Relaxed structures from a DFT study of the etch step (*Ge)2(*GeCl)GeCl → the surface without it + GeCl2(g) (GeCl2 leaving, with its neighbour's Cl) on Ge(100)-(2×1), with one Cl on each dimer atom

They can include metastable forms and reference structures, such as a clean host or a free molecule. Learned potentials proposed many of the starting structures, and made any amorphous part.

A slab (Cl6Ge55H16), relaxed in r2SCAN+rVV10 with the first 32 atoms held:
77
Lattice="11.3135 0 0 0 11.3135 0 0 0 25" pbc="T T F"
H 3.676 0.848 6.005
H 9.331 0.846 6
H 4.809 1.98 6.005
H 10.467 1.982 6
H 0.846 3.674 6
H 6.505 3.676 6.005
H 1.982 4.811 6
H 7.637 4.809 6.005
H 3.674 6.503 6
H 9.333 6.505 6.005
H 4.811 7.639 6
H 10.465 7.637 6.005
H 0.848 9.333 6.005
H 6.503 9.331 6
H 1.98 10.465 6.005
H 7.639 10.467 6
Ge 2.828 0 6.937
Ge 8.485 0 6.937
Ge 0 2.828 6.937
Ge 5.657 2.828 6.937
Ge 2.828 5.657 6.937
Ge 8.485 5.657 6.937
Ge 0 8.485 6.937
Ge 5.657 8.485 6.937
Ge 1.414 1.414 8.351
Ge 7.071 1.414 8.351
Ge 4.243 4.243 8.351
Ge 9.899 4.243 8.351
Ge 1.414 7.071 8.351
Ge 7.071 7.071 8.351
Ge 4.243 9.899 8.351
Ge 9.899 9.899 8.351
Ge 11.298 0.016 9.749
Ge 8.526 2.787 9.737
Ge 2.826 8.488 9.747
Ge 2.82 2.85 9.766
Ge 0.014 5.64 9.776
Ge 5.626 5.688 9.755
Ge 8.463 8.493 9.766
Ge 5.673 11.3 9.775
Ge 7.09 4.223 11.028
Ge 4.262 1.444 11.133
Ge 9.87 7.052 11.133
Ge 1.401 9.913 11.111
Ge 9.919 1.395 11.231
Ge 4.208 7.106 11.216
Ge 1.436 4.249 11.252
Ge 7.065 9.877 11.252
Ge 2.829 0.026 12.483
Ge 5.712 2.904 12.493
Ge 8.41 5.601 12.493
Ge 11.288 8.486 12.483
Ge 0.01 2.83 12.676
Ge 2.857 5.685 12.705
Ge 5.63 8.457 12.706
Ge 8.484 11.303 12.675
Ge 1.538 1.439 14.022
Ge 7.137 1.546 14.019
Ge 9.768 4.177 14.019
Ge 4.608 4.495 14.025
Ge 6.82 6.706 14.025
Ge 1.329 7.133 14.02
Ge 9.875 9.775 14.022
Ge 4.182 9.985 14.02
Ge 5.211 0.586 15.19
Ge 3.53 2.491 15.235
Ge 10.728 6.103 15.19
Ge 8.823 7.785 15.235
Ge 2.281 9.034 15.264
Ge 0.489 10.824 15.256
Ge 7.824 3.489 15.386
Cl 5.743 0.091 17.229
Cl 11.225 5.571 17.228
Cl 11.278 0.038 17.282
Cl 2.959 2.849 17.285
Cl 8.462 8.356 17.284
Cl 2.789 8.527 17.296

A slab (Cl6Ge55H16), relaxed in r2SCAN+rVV10 with the first 32 atoms held:
77
Lattice="11.3135 0 0 0 11.3135 0 0 0 25" pbc="T T F"
H 3.676 0.848 6.005
H 9.331 0.846 6
H 4.809 1.98 6.005
H 10.467 1.982 6
H 0.846 3.674 6
H 6.505 3.676 6.005
H 1.982 4.811 6
H 7.637 4.809 6.005
H 3.674 6.503 6
H 9.333 6.505 6.005
H 4.811 7.639 6
H 10.465 7.637 6.005
H 0.848 9.333 6.005
H 6.503 9.331 6
H 1.98 10.465 6.005
H 7.639 10.467 6
Ge 2.828 0 6.937
Ge 8.485 0 6.937
Ge 0 2.828 6.937
Ge 5.657 2.828 6.937
Ge 2.828 5.657 6.937
Ge 8.485 5.657 6.937
Ge 0 8.485 6.937
Ge 5.657 8.485 6.937
Ge 1.414 1.414 8.351
Ge 7.071 1.414 8.351
Ge 4.243 4.243 8.351
Ge 9.899 4.243 8.351
Ge 1.414 7.071 8.351
Ge 7.071 7.071 8.351
Ge 4.243 9.899 8.351
Ge 9.899 9.899 8.351
Ge 5.616 5.698 9.737
Ge 2.844 8.469 9.749
Ge 0.002 11.312 9.747
Ge 2.814 2.845 9.775
Ge 8.516 2.798 9.755
Ge 0.008 5.635 9.766
Ge 8.469 8.499 9.775
Ge 5.679 11.306 9.766
Ge 7.052 4.262 11.03
Ge 4.272 1.434 11.132
Ge 9.88 7.042 11.132
Ge 1.428 9.886 11.111
Ge 9.934 1.381 11.216
Ge 4.223 7.091 11.232
Ge 1.393 4.237 11.252
Ge 7.077 9.921 11.252
Ge 2.854 0 12.482
Ge 5.731 2.883 12.493
Ge 8.431 5.582 12.493
Ge 0 8.459 12.482
Ge 8.514 0.027 12.705
Ge 11.286 2.801 12.706
Ge 2.819 5.655 12.677
Ge 5.659 8.495 12.676
Ge 1.5 1.352 14.019
Ge 7.318 1.774 14.025
Ge 9.539 3.995 14.026
Ge 4.375 4.308 14.021
Ge 7.006 6.938 14.02
Ge 1.291 7.048 14.022
Ge 9.961 9.813 14.02
Ge 4.266 10.022 14.022
Ge 5.316 0.7 15.237
Ge 3.413 2.382 15.191
Ge 10.614 5.996 15.236
Ge 8.932 7.9 15.19
Ge 2.337 8.976 15.255
Ge 0.547 10.767 15.263
Ge 6.319 4.995 15.388
Cl 2.915 2.912 17.229
Cl 8.401 8.399 17.228
Cl 5.678 0.131 17.286
Cl 11.185 5.635 17.285
Cl 2.86 8.452 17.283
Cl 0.04 11.276 17.296
